Computed properties of Cs2LuScS4 (R-3m)

Cs2LuScS4 was built from CsLuTe2 (R-3m; itself a constructed crystal) by making a 1 + 1 superlattice of Lu and Sc (0001) planes (on the ordered crystal's own axes), then replacing Te by S.

How was it computed?
Structure relaxed by HSE06 in a DFT program. Relaxed separately: r2SCAN and the machine-learned potential SevenNet-0.

Computing times, on virtual CPUs of a shared AMD EPYC server
Method | k-points | One run
HSE06 | 4×4×4 | 1.9 min on 2 CPUs
r2SCAN | 7×7×7 | 2.2 min on 1 CPU
HSEsol | 4×4×4 | 75 s on 2 CPUs
SevenNet-0 | n/a | under 1 s on 1 CPU
One run is the wall time to compute the 8-atom cell from scratch, at fixed geometry with those k-points, plus any analysis of its bands, orbitals and charges, which differs between methods. Semilocal runs correct the energies, forces and stresses of HSE06 and HSEsol for a coarse k-mesh, and a single run's time leaves them out.

The formation energy's elemental references include the S8 molecule. The HSE06 k-mesh is coarse, which can put its gap about 0.05 eV off.

Where are the atoms?
The crystal is trigonal (R-3m). Its primitive cell in extended XYZ format, in Å:
8
Lattice="3.9498 0 0 -1.9749 3.4206 0 1.9749 1.1402 15.9393" pbc="T T T"
S 1.975 3.421 5.334
S 3.95 2.28 13.416
S 0 2.28 2.636
S 1.975 1.14 10.493
Cs 1.975 3.421 0.054
Cs 0 2.28 7.916
Sc 1.975 1.14 3.985
Lu 1.975 3.421 11.954

Lu has 6 S at 2.71 Å; Sc has 6 S at 2.65 Å.

What does the calculation predict?
Band gap (eV): HSE06 gives 2.81, r2SCAN gives 2.14
Formation energy (eV/atom): HSE06 gives −1.939, r2SCAN gives −2.051, SevenNet-0 gives −1.759
Volume per atom (Å³): HSE06 gives 26.92, r2SCAN gives 26.88, SevenNet-0 gives 27.42
Bulk modulus (GPa): HSE06 gives 47, r2SCAN gives 49, SevenNet-0 gives 43
Harmonic-mean electron mass (m_e): r2SCAN gives 0.592
Harmonic-mean hole mass (m_e): r2SCAN gives 0.58

In HSE06 the gap is indirect.

What is known of its stability?
At 0 K, PBEsol in a DFT program finds no imaginary vibration at the zone centre.